Relaxed structures: amorphous SiO2/HfO2 with an oxide layer of 50% P and 50% Sr

Each slab has the added oxide between SiO2 below and HfO2 above. Learned potentials melted, quenched and relaxed it. DFT then relaxed only its middle, for up to 12 steps.

A slab (Hf24O110P4Si24Sr4), relaxed in r2SCAN:
166
Lattice="10.5 0 0 0 10.5 0 0 0 30" pbc="T T F"
O 0.493 5.216 5.255
O 2.573 7.153 5.443
O 10.473 7.84 5.698
O 10.097 2.412 5.858
Si 1.056 6.641 5.88
O 5.292 7.533 5.963
O 3.752 9.564 5.995
O 7.954 8.522 6.108
Si 0.107 3.94 6.247
O 7.368 5.939 6.323
Si 3.743 7.962 6.295
O 5.491 1.182 6.461
Si 6.806 7.455 6.578
O 10.063 10.273 6.585
O 2.925 1.389 6.734
Si 9.496 8.738 6.65
Si 4.159 0.345 6.887
O 8.011 1.134 6.995
Si 9.605 1.288 6.967
O 1.523 3.655 6.951
O 6.892 3.44 7.115
O 9.396 4.462 7.185
Si 7.82 4.749 7.348
Si 6.64 1.864 7.392
O 1.114 6.364 7.472
Si 2.595 2.684 7.624
O 3.906 3.559 7.944
O 3.295 7.754 7.859
O 6.683 7.696 8.19
O 9.544 8.254 8.211
O 5.128 5.672 8.412
O 4.412 10.347 8.423
O 10.08 1.79 8.461
Si 2.109 6.927 8.604
O 7.615 5.301 8.866
O 6.284 1.548 8.958
O 2.072 2.208 9.061
Si 4.027 4.717 9.065
Si 6.416 6.373 9.074
O 2.708 5.604 9.343
O 0.674 10.2 9.384
Si 0.728 1.333 9.521
Si 10.453 8.738 9.495
Si 5.271 0.49 9.644
O 1.239 7.755 9.671
O 4.618 4.301 10.52
O 4.309 1.395 10.577
O 6.114 6.815 10.566
O 5.932 9.874 10.609
O 9.425 8.588 10.725
O 0.421 1.635 11.079
O 6.836 3.715 11.956
Si 5.264 4.216 11.979
O 6.76 1.265 12.084
Si 6.304 6.984 12.142
Si 4.131 1.483 12.162
Si 8.799 8.419 12.204
Si 6.198 9.966 12.246
O 1.434 3.583 12.429
O 7.917 7.037 12.405
O 2.583 1.227 12.491
Si 1.119 1.983 12.51
O 7.794 9.626 12.549
O 4.472 2.999 12.71
O 1.028 6.202 12.739
O 5.646 8.343 12.738
P 7.346 2.475 12.764
O 5.448 5.681 12.75
O 4.811 0.189 12.923
O 8.807 2.545 12.965
O 10.071 8.433 13.197
Si 1.547 4.819 13.43
Si 0.85 7.558 13.632
O 0.616 1.452 13.932
O 2.19 8.347 13.851
O 6.685 2.676 14.245
O 2.867 5.026 14.29
O 0.296 4.491 14.566
Sr 2.606 0.015 14.719
Sr 4.081 7.166 14.931
O 6.807 0.316 15.069
O 0.336 6.964 15.132
Sr 9.233 1.895 15.253
P 6.13 1.603 15.389
O 4.619 1.732 15.46
P 0.134 5.551 15.687
O 9.216 5.408 16.212
Sr 3.484 3.808 16.383
O 3.438 8.969 16.485
O 6.781 2.258 16.651
O 1.233 5.29 16.714
O 0.669 9.745 16.771
O 4.485 5.878 17.049
O 10.492 1.555 17.48
P 10.268 0.04 17.772
O 8.804 10.132 17.802
Hf 2.378 9.228 18.007
Hf 8.576 5.804 18.14
O 7.057 4.512 18.166
O 6.945 7.267 18.427
O 3.091 0.617 18.514
O 10.123 7.021 18.488
O 4.803 3.608 18.628
O 10.027 4.34 18.641
O 5.963 0.44 18.718
Hf 6.494 2.445 18.709
O 2.176 3.57 18.687
Hf 5.505 5.69 18.689
O 2.107 7.342 18.707
Hf 1.32 5.438 18.797
Hf 7.112 9.236 19.127
O 0.555 10.351 19.1
Hf 1.533 1.779 19.284
O 8.102 2.442 19.777
O 3.191 5.577 19.982
O 3.447 9.062 19.958
Hf 4.463 0.351 20.211
O 8.565 5.713 20.253
O 8.539 8.978 20.328
Hf 9.319 3.754 20.424
Hf 9.75 7.478 20.415
Hf 3.967 3.712 20.468
O 3.005 1.896 20.689
O 5.54 2.161 20.678
O 0.339 2.391 20.746
O 5.555 5.242 20.711
Hf 2.654 7.446 20.701
O 5.874 9.308 20.702
O 0.732 5.773 20.781
O 0.909 8.547 20.873
O 4.465 0.305 22.464
O 9.716 0.302 22.459
O 4.465 3.808 22.466
O 9.717 3.803 22.456
O 4.464 7.304 22.466
O 9.714 7.302 22.456
O 6.995 0.301 22.65
O 1.745 0.301 22.663
O 1.746 3.8 22.66
O 6.995 3.801 22.651
O 1.745 7.303 22.661
O 6.992 7.299 22.658
Hf 0.632 2.051 22.945
Hf 5.88 2.05 22.941
Hf 5.878 5.549 22.949
Hf 0.633 5.551 22.942
Hf 0.631 9.05 22.945
Hf 5.88 9.051 22.944
Hf 8.466 0.299 24.042
Hf 8.468 3.798 24.041
Hf 8.469 7.297 24.043
Hf 3.219 0.301 24.051
Hf 3.218 3.801 24.052
Hf 3.218 7.301 24.053
O 4.515 2.054 24.418
O 9.763 2.054 24.416
O 9.764 5.548 24.413
O 4.515 5.552 24.428
O 9.764 9.047 24.416
O 4.517 9.053 24.422
O 7.322 2.049 24.465
O 2.072 2.051 24.477
O 7.323 5.547 24.471
O 2.072 5.552 24.472
O 2.074 9.052 24.476
O 7.323 9.052 24.465

A slab (Hf24O110P4Si24Sr4), relaxed in r2SCAN:
166
Lattice="10.5 0 0 0 10.5 0 0 0 30" pbc="T T F"
O 1.396 0.926 5.396
O 4.021 1.155 5.438
O 2.792 8.955 5.443
O 6.609 2.054 5.592
O 0.823 3.657 5.702
O 9.337 1.757 5.844
Si 2.76 0.124 5.857
O 4.261 6.503 5.893
O 4.731 3.863 5.967
Si 0.438 2.083 6.087
Si 5.057 2.26 6.124
O 1.676 6.366 6.291
Si 2.963 7.455 6.274
O 9.622 5.495 6.503
Si 7.914 2.068 6.597
Si 0.707 5.04 6.64
Si 5.08 5.308 6.692
O 6.716 5.609 6.704
O 8.079 3.522 7.301
Si 8.201 5.135 7.273
O 2.84 0.066 7.476
O 0.707 1.94 7.668
O 5.08 1.998 7.737
O 7.493 1.018 7.787
O 3.342 8.028 7.751
O 5.368 9.921 8.051
O 1.086 4.467 8.152
O 4.499 5.243 8.221
Si 3.788 9.513 8.244
Si 6.01 0.874 8.466
O 8.447 5.785 8.73
Si 0.792 3.009 8.871
O 2.171 3.182 9.745
Si 4.5 5.893 9.651
O 3.502 9.607 9.841
O 10.197 2.294 9.903
O 5.396 7.237 9.885
O 5.961 1.159 10.047
O 2.982 6.21 10.128
Si 8.915 5.884 10.306
O 1.013 9.123 10.37
O 9.522 7.379 10.501
O 5.05 4.714 10.606
O 10.153 4.903 10.796
O 2.412 1.063 10.932
Si 2.33 9.957 10.909
O 8.271 0.631 10.989
Si 2.425 2.624 11.217
O 6.204 9.365 11.2
Si 6.688 0.399 11.284
Si 9.515 1.619 11.251
O 7.733 5.547 11.332
Si 5.384 7.994 11.349
Si 0.214 8.051 11.338
Si 2.838 6.679 11.672
O 3.8 7.994 11.836
O 1.292 6.976 11.941
O 3.786 2.985 12.067
Si 4.604 4.411 12.117
O 0.063 0.817 12.178
O 9.129 2.915 12.155
O 1.276 3.278 12.207
Si 10.305 4.033 12.17
O 5.999 7.058 12.47
O 2.147 9.751 12.533
O 3.436 5.479 12.613
O 6.301 1.052 12.713
O 10.168 8.828 12.657
Si 6.983 5.805 12.787
O 5.923 4.515 13.021
Si 0.626 10.082 13.065
O 10.21 4.881 13.534
O 7.86 6.187 14.002
O 5.628 9.529 14.046
P 5.838 0.517 14.158
O 4.612 1.279 14.576
Sr 2.699 2.633 14.626
O 0.79 10.389 14.604
O 7.012 0.835 15.118
P 10.309 4.827 15.113
O 0.866 3.829 15.505
O 0.202 6.283 15.492
Sr 4.54 8.299 15.725
O 9.017 4.488 15.828
Sr 7.904 6.641 16.238
O 5.457 5.877 16.273
O 3.032 6.192 16.443
O 3.858 3.821 16.628
Hf 0.897 10.364 16.59
O 9.626 0.754 16.701
O 2.149 1.437 16.72
P 4.218 5.296 16.929
O 2.395 8.828 16.93
Hf 7.721 0.292 16.951
Hf 1.235 6.961 17.136
O 6.463 9.065 17.146
O 10.293 8.432 17.157
Sr 9.739 3.164 17.818
Hf 3.516 2.14 18.081
O 4.103 0.3 18.347
O 7.503 1.657 18.256
O 0.567 5.445 18.289
O 4.31 5.474 18.457
O 8.162 7.323 18.733
O 0.941 10.257 18.737
O 5.256 3.075 18.813
O 8.311 9.842 18.77
O 7.563 4.345 18.966
Hf 2.935 9.328 18.994
O 1.506 7.648 19.204
Hf 6.52 8.639 19.183
Hf 9.939 8.691 19.206
O 4.448 8.038 19.298
O 2.199 2.324 19.479
P 6.424 3.517 19.651
O 9.798 1.952 19.949
Hf 8.096 0.869 20.223
Hf 0.898 5.898 20.262
Hf 8.166 6.01 20.299
Hf 4.536 6.218 20.312
Hf 0.985 1.014 20.39
O 6.412 7.087 20.523
O 6.874 2.446 20.613
O 9.824 7.235 20.578
O 5.949 4.657 20.675
O 2.775 5.276 20.744
O 6.555 9.959 20.651
O 9.779 4.747 20.757
O 2.539 10.036 20.781
O 9.825 10.029 20.805
O 1.026 0.767 22.438
O 4.535 0.767 22.44
O 8.025 0.768 22.441
O 1.03 6.019 22.438
O 4.533 6.016 22.439
O 8.027 6.018 22.439
O 1.03 3.487 22.627
O 4.532 3.486 22.629
O 8.034 3.488 22.631
O 1.026 8.739 22.641
O 4.529 8.738 22.638
O 8.024 8.737 22.64
Hf 2.781 4.601 22.916
Hf 6.282 4.604 22.916
Hf 9.781 4.602 22.917
Hf 2.777 9.849 22.922
Hf 6.277 9.854 22.927
Hf 9.774 9.851 22.924
Hf 1.028 2.015 24.021
Hf 4.53 2.015 24.023
Hf 8.03 2.016 24.025
Hf 1.026 7.261 24.027
Hf 4.528 7.262 24.027
Hf 8.024 7.262 24.028
O 2.778 0.716 24.394
O 6.278 0.719 24.404
O 9.775 0.716 24.397
O 2.779 3.157 24.441
O 6.28 3.162 24.442
O 9.782 3.16 24.447
O 2.777 5.962 24.394
O 6.279 5.965 24.398
O 9.778 5.964 24.396
O 2.777 8.405 24.45
O 6.275 8.409 24.456
O 9.773 8.406 24.452

A slab (Hf24O110P4Si24Sr4), relaxed in r2SCAN:
166
Lattice="10.5 0 0 0 10.5 0 0 0 30" pbc="T T F"
O 1.267 0.123 5.35
O 6.557 0.323 5.544
O 2.345 2.781 5.521
O 0.49 7.967 5.454
O 9.202 10.196 5.59
O 3.813 0.568 5.662
O 9.549 5.747 5.842
Si 0.176 9.542 5.922
Si 2.338 1.19 5.979
O 1.743 5.409 6.007
O 5.148 8.707 5.951
O 7.135 4.186 6.168
O 4.388 4.452 6.235
Si 0.481 6.482 6.24
Si 5.132 10.328 6.207
O 7.004 6.656 6.263
Si 2.765 4.144 6.377
Si 8.097 5.47 6.543
Si 7.849 10.387 6.475
Si 6.256 7.944 6.882
Si 5.749 4.013 7.058
O 7.51 8.94 7.146
O 0.181 9.492 7.536
O 1.971 1.234 7.563
O 5.652 2.505 7.612
O 7.8 0.941 7.736
O 5.297 0.058 7.833
O 0.517 6.892 7.814
O 2.685 3.723 7.947
O 8.501 5.274 8.118
O 5.387 7.601 8.212
Si 6.307 1.23 8.384
O 5.978 4.854 8.449
Si 0.326 8.301 8.604
Si 2.272 2.344 8.692
Si 7.333 5.247 9.233
O 3.406 1.665 9.644
O 1.12 2.846 9.709
O 9.575 8.313 9.699
Si 5.544 7.348 9.816
O 1.416 8.25 9.858
O 6.481 1.415 9.965
O 7.005 6.634 9.995
O 7.644 4.154 10.349
O 4.385 6.44 10.538
O 5.611 8.74 10.607
Si 0.151 7.961 10.907
O 2.941 4.332 11.131
Si 3.48 1.358 11.246
Si 1.621 3.334 11.185
O 10.412 6.428 11.353
O 3.761 10.303 11.538
Si 6.282 1.601 11.569
Si 4.12 5.337 11.711
O 4.779 2.148 11.816
O 2.163 1.995 11.93
O 0.279 3.873 11.877
Si 7.231 4.255 11.916
Si 5.118 9.499 11.95
O 5.677 4.833 12.106
O 6.368 0.115 12.229
O 0.183 8.865 12.231
O 7.241 2.668 12.32
Si 10.133 5.243 12.429
O 8.497 5.081 12.566
O 3.352 5.893 13.061
O 5.051 8.686 13.294
O 0.642 5.593 13.679
Si 0.934 9.16 13.664
O 1.851 10.39 13.839
Si 2.091 6.238 14.035
O 1.856 7.833 14.098
Sr 7.381 8.858 14.106
O 10.085 9.178 14.665
O 9.119 4.331 15.007
O 7.911 6.687 15.01
Sr 3.632 9.72 15.253
O 2.508 5.649 15.55
P 8.289 5.381 15.684
O 8.341 10.241 15.95
O 0.15 0.704 16.113
O 6.917 4.735 16.102
O 5.904 9.233 16.063
P 9.864 9.944 16.06
Sr 10.433 2.997 16.523
O 6.146 1.746 16.749
O 3.541 7.63 16.696
P 2.539 6.515 16.908
O 3.241 1.056 17.043
O 9.042 5.739 17.022
O 1.112 6.934 17.143
Sr 5.975 7.037 17.059
O 10.163 8.957 17.165
Hf 6.746 10.479 17.28
Hf 6.697 3.408 17.664
O 8.514 2.992 18.129
O 3.053 5.627 18.089
Hf 9.799 7.154 18.241
O 7.951 8.115 18.246
P 2.554 1.154 18.349
O 1.23 2.017 18.407
O 8.28 0.381 18.639
O 6.147 5.149 18.626
O 2.19 10.228 18.903
O 5.989 9.564 19.085
O 3.308 2.037 19.44
O 6.315 2.334 19.458
O 0.751 6.041 19.551
O 8.633 6.099 19.882
O 9.99 8.521 19.938
Hf 8.123 9.289 19.861
Hf 8.405 1.954 19.959
Hf 2.97 5.848 20.152
O 4.601 7.112 20.256
O 10.171 0.811 20.404
O 9.886 3.4 20.418
Hf 6.406 5.751 20.446
Hf 1.103 2.301 20.51
Hf 1.113 9.517 20.525
O 4.469 4.474 20.653
Hf 4.901 2.368 20.782
Hf 5.16 9.086 20.778
Hf 10.077 5.31 20.881
O 2.163 7.787 21.029
O 7.003 7.865 21.049
O 4.622 0.445 21.091
O 7.516 0.468 21.12
O 1.86 4.205 21.079
O 2.025 0.669 21.241
O 7.349 4.113 21.165
O 0.742 2.377 22.721
O 5.988 2.383 22.727
O 0.734 5.881 22.725
O 5.986 5.877 22.712
O 0.735 9.372 22.727
O 5.989 9.373 22.72
O 3.266 2.376 22.92
O 8.515 2.38 22.915
O 3.26 5.877 22.913
O 8.513 5.88 22.924
O 3.263 9.375 22.915
O 8.514 9.381 22.928
Hf 2.151 0.626 23.206
Hf 7.402 0.63 23.21
Hf 2.15 4.126 23.204
Hf 7.399 4.13 23.205
Hf 2.145 7.627 23.209
Hf 7.401 7.629 23.205
Hf 4.734 2.377 24.309
Hf 9.986 2.379 24.304
Hf 4.736 5.876 24.297
Hf 9.984 5.878 24.312
Hf 4.734 9.374 24.302
Hf 9.986 9.378 24.314
O 0.779 0.628 24.677
O 3.588 0.625 24.733
O 6.028 0.626 24.678
O 8.839 0.635 24.738
O 0.779 4.13 24.677
O 3.588 4.128 24.73
O 6.028 4.133 24.677
O 8.837 4.127 24.734
O 0.778 7.629 24.687
O 3.587 7.626 24.729
O 6.027 7.623 24.673
O 8.836 7.63 24.739

A slab (Hf24O110P4Si24Sr4), relaxed in r2SCAN:
166
Lattice="10.5 0 0 0 10.5 0 0 0 30" pbc="T T F"
O 7.506 3.908 5.22
O 5.923 6.235 5.41
O 10.264 2.8 5.498
Si 8.931 3.667 6.006
Si 6.281 4.722 5.981
O 3.517 6.931 6.039
O 1.143 0.468 6.128
O 2.437 2.69 6.134
O 4.933 3.802 6.053
O 5.306 8.948 6.052
O 4.754 1.205 6.346
O 9.44 5.187 6.316
Si 5.055 7.336 6.276
Si 0.943 2.064 6.413
O 1.452 8.335 6.534
Si 3.985 2.627 6.683
O 1.377 5.684 6.859
Si 2.263 7.018 7.042
Si 4.836 10.209 7.01
Si 1.723 9.815 7.113
O 8.547 2.899 7.389
O 3.308 9.922 7.438
O 6.855 5.044 7.471
Si 10.419 5.594 7.538
O 5.298 7.05 7.863
O 0.447 2.175 7.983
O 3.798 2.827 8.287
O 10.167 6.987 8.314
O 5.816 10.239 8.316
Si 6.586 6.3 8.455
O 7.691 7.498 8.52
O 1.031 9.946 8.534
Si 9.658 3 8.568
O 2.628 7.058 8.623
O 10.247 4.505 8.72
Si 9.074 7.51 9.414
Si 6.002 0.51 9.712
O 7.056 1.75 9.822
Si 3.821 2.603 9.894
O 6.148 5.826 9.934
O 4.627 1.236 10.042
O 9.643 8.948 9.951
Si 0.769 9.281 10.004
O 9.402 2.545 10.102
Si 2.291 6.63 10.144
O 4.415 3.95 10.507
O 1.659 5.239 10.499
O 1.409 7.921 10.587
O 8.837 6.509 10.653
O 3.801 6.661 10.744
Si 4.857 5.466 10.85
O 6.198 9.875 10.832
Si 7.947 2.619 10.875
O 2.635 2.116 10.961
O 1.433 10.35 11.031
O 7.678 4.182 11.178
Si 2.556 0.67 11.846
Sr 0.829 3.693 11.921
Si 8.408 5.522 11.874
O 7.988 1.893 12.283
Si 5.507 9.717 12.297
O 3.987 10.434 12.272
O 5.173 5.451 12.433
O 5.411 8.148 12.644
O 9.616 5.049 12.775
O 7.439 6.396 12.925
O 9.744 0.295 13.157
O 1.748 1.169 13.178
Si 5.847 6.691 13.213
O 6.673 10.399 13.266
Si 8.169 0.732 13.388
Si 0.523 0.606 14.15
O 5.366 6.507 14.762
O 8.109 1.068 14.914
O 1.049 9.768 14.883
O 0.296 1.899 15.121
Sr 9.055 6.076 15.084
O 9.398 8.483 15.09
O 1.034 7.205 15.274
O 5.899 8.817 15.324
P 0.308 8.518 15.61
O 9.132 3.715 15.725
Hf 6.584 0.165 15.828
P 5.797 7.454 16.027
O 6.344 2.357 16.235
P 10.323 2.947 16.238
O 4.581 0.751 16.341
O 7.099 6.891 16.514
O 1.011 3.862 16.576
Sr 2.653 5.915 16.677
P 4.975 2.123 16.904
O 4.003 3.282 16.879
O 4.625 7.467 17.006
O 0.449 8.777 17.1
O 7.59 9.923 17.196
O 10.011 2.234 17.569
Sr 7.615 3.513 18.115
O 5.345 1.998 18.439
O 9.638 4.737 18.729
O 2.365 7.396 18.712
O 5.554 4.704 18.817
O 2.379 4.752 18.818
O 2.372 2.187 18.879
Hf 0.729 3.458 18.942
Hf 7.638 8.945 18.925
O 5.664 9.947 18.89
O 2.4 9.874 18.978
O 9.47 10.05 18.996
Hf 3.984 3.44 19.217
O 9.072 7.517 19.166
Hf 4.118 8.608 19.206
Hf 0.604 8.725 19.163
O 6.218 7.54 19.372
O 7.592 1.861 20.039
Hf 5.816 0.806 20.341
O 0.355 2.009 20.315
Hf 9.472 5.918 20.318
Hf 2.337 0.803 20.376
Hf 5.765 5.909 20.367
Hf 2.323 6.115 20.379
Hf 9.266 0.818 20.463
O 0.63 7.228 20.579
O 4.052 7.196 20.618
O 4.159 1.978 20.665
O 0.672 4.66 20.799
O 7.622 5.1 20.781
O 7.544 9.882 20.824
O 4.008 4.683 20.877
O 4.078 9.925 20.869
O 0.653 9.982 20.887
O 2.342 0.618 22.521
O 5.843 0.622 22.521
O 9.343 0.617 22.522
O 2.341 5.865 22.505
O 5.839 5.869 22.504
O 9.345 5.866 22.508
O 2.342 3.336 22.705
O 5.844 3.341 22.707
O 9.346 3.336 22.703
O 2.341 8.591 22.712
O 5.843 8.594 22.715
O 9.341 8.59 22.712
Hf 0.594 4.453 22.986
Hf 4.092 4.452 22.986
Hf 7.596 4.452 22.984
Hf 0.592 9.705 23.003
Hf 4.092 9.705 23.003
Hf 7.593 9.706 23.005
Hf 2.343 1.868 24.103
Hf 5.844 1.87 24.102
Hf 9.345 1.87 24.102
Hf 2.341 7.111 24.094
Hf 5.842 7.112 24.094
Hf 9.342 7.114 24.095
O 0.596 0.571 24.479
O 4.094 0.57 24.478
O 7.594 0.573 24.48
O 0.593 3.015 24.521
O 4.092 3.013 24.519
O 7.596 3.015 24.517
O 0.595 5.816 24.463
O 4.091 5.815 24.462
O 7.591 5.818 24.458
O 0.59 8.258 24.525
O 4.09 8.256 24.523
O 7.593 8.258 24.527

A slab (Hf24O110P4Si24Sr4), relaxed in r2SCAN:
166
Lattice="10.5 0 0 0 10.5 0 0 0 30" pbc="T T F"
O 0.204 5.249 5.464
O 2.096 7.242 5.597
O 9.776 2.42 5.719
O 10 7.893 5.82
O 7.37 8.236 5.802
O 7.091 1.838 5.864
O 4.869 7.239 5.933
O 8.949 10.359 5.928
Si 0.604 6.722 6.085
Si 10.411 3.842 6.301
Si 8.625 1.405 6.351
Si 3.409 7.758 6.442
Si 8.78 8.806 6.401
O 4.255 3.054 6.469
O 3.461 9.398 6.467
Si 6.324 7.329 6.655
Si 5.748 2.313 6.752
O 7.015 5.874 6.844
O 1.421 3.504 6.884
O 9.135 4.276 7.214
O 5.224 0.851 7.273
Si 2.862 2.906 7.391
Si 3.783 0.12 7.498
O 2.651 1.291 7.46
O 6.499 3.457 7.624
Si 7.624 4.631 7.668
O 0.657 6.54 7.702
O 3.221 7.095 7.92
O 8.755 1.414 7.994
O 8.639 8.682 8.049
O 6.136 8.044 8.118
Si 1.826 6.92 8.743
O 3.176 3.6 8.849
Si 7.291 8.768 9.009
O 3.758 9.966 8.959
O 7.843 4.937 9.232
O 7.026 10.352 9.256
Si 8.051 1.121 9.442
O 1.627 8.389 9.395
O 1.787 5.849 9.899
O 5.389 4.139 10.036
Si 2.94 9.118 10.039
O 7.368 2.45 10.062
Si 3.949 3.491 10.314
Si 6.984 4.019 10.307
O 7.609 8.003 10.395
O 9.112 0.676 10.594
O 3.993 8.058 10.624
O 2.292 10.09 11.127
O 4.186 2.151 11.24
O 2.987 4.25 11.381
Si 2.118 5.575 11.432
O 7.3 4.558 11.802
O 5.202 6.086 11.922
O 9.77 7.5 11.949
Si 8.181 8.031 11.896
O 0.661 5.217 12.135
Si 4.264 7.415 12.113
Si 9.075 0.363 12.181
O 2.726 6.733 12.36
O 8.118 9.549 12.481
Si 1.654 10.446 12.544
O 0.05 10.42 12.607
O 2.14 1.466 12.809
Si 3.741 1.982 12.829
Si 6.5 5.637 12.782
Si 10.27 6.321 12.901
O 7.493 6.968 12.867
O 8.546 1.636 13.045
O 4.896 8.409 13.114
O 2.172 9.322 13.601
O 4.643 0.968 13.715
O 3.569 3.172 13.914
O 6.232 5.147 14.25
Sr 1.164 3.548 14.287
O 10.162 6.029 14.392
P 8.603 1.917 14.668
Sr 6.092 9.674 14.691
O 8.056 3.313 14.899
O 10.11 1.846 15.008
P 2.304 9.359 15.181
O 7.854 0.77 15.31
O 2.488 0.317 15.542
O 3.55 8.526 15.524
Hf 4.008 1.779 15.589
O 1.027 8.809 15.758
O 1.907 4.968 16.144
Hf 6.684 4.504 16.154
O 2.341 2.631 16.53
O 5.329 3.021 16.468
O 5.152 0.543 16.612
O 7.984 6.139 16.644
Sr 0.241 6.694 16.748
O 6.364 8.132 16.664
O 8.873 8.437 16.837
Sr 10.046 0.114 16.886
O 5.275 5.71 16.942
Hf 4.316 7.363 17.036
P 2.037 3.948 17.25
P 7.695 7.561 17.178
O 2.507 6.994 17.76
O 7.49 3.523 17.872
O 0.653 3.899 17.955
Hf 5.869 1.743 18.108
O 7.575 0.63 18.397
O 3.042 4.18 18.369
O 1.228 0.512 18.474
O 7.612 7.419 18.755
O 4.474 8.176 18.852
O 4.223 1.21 19.123
O 0.363 7.317 19.203
O 5.472 3.624 19.383
Hf 2.388 7.26 19.688
Hf 2.495 0.561 19.805
Hf 7.555 3.897 19.794
O 9.286 5.162 19.944
O 9.376 2.417 19.962
Hf 0.287 3.843 19.977
Hf 5.836 7.456 20.09
Hf 8.376 0.589 20.15
Hf 3.829 4.123 20.237
Hf 9.297 7.433 20.25
O 9.366 9.36 20.223
O 4.111 6.063 20.269
O 1.925 2.465 20.53
O 1.66 5.417 20.537
O 2.194 9.12 20.512
O 6.965 2.069 20.599
O 6.858 5.733 20.588
O 6.756 9.116 20.632
O 0.174 0.427 22.181
O 5.423 0.426 22.182
O 0.174 3.925 22.178
O 5.423 3.926 22.183
O 0.173 7.431 22.18
O 5.424 7.425 22.18
O 2.702 0.43 22.375
O 7.952 0.423 22.38
O 2.702 3.929 22.377
O 7.95 3.922 22.377
O 2.701 7.431 22.372
O 7.951 7.427 22.378
Hf 1.588 2.179 22.663
Hf 6.836 2.173 22.666
Hf 1.587 5.681 22.66
Hf 6.837 5.674 22.665
Hf 1.585 9.18 22.661
Hf 6.837 9.175 22.666
Hf 4.171 0.427 23.767
Hf 9.425 0.425 23.768
Hf 4.173 3.928 23.768
Hf 9.424 3.924 23.764
Hf 4.171 7.428 23.763
Hf 9.424 7.428 23.766
O 0.219 2.179 24.136
O 5.468 2.175 24.14
O 0.22 5.68 24.134
O 5.47 5.679 24.14
O 0.215 9.18 24.136
O 5.462 9.175 24.134
O 3.026 2.179 24.192
O 8.277 2.176 24.194
O 3.027 5.68 24.187
O 8.279 5.674 24.189
O 3.021 9.18 24.191
O 8.273 9.176 24.199
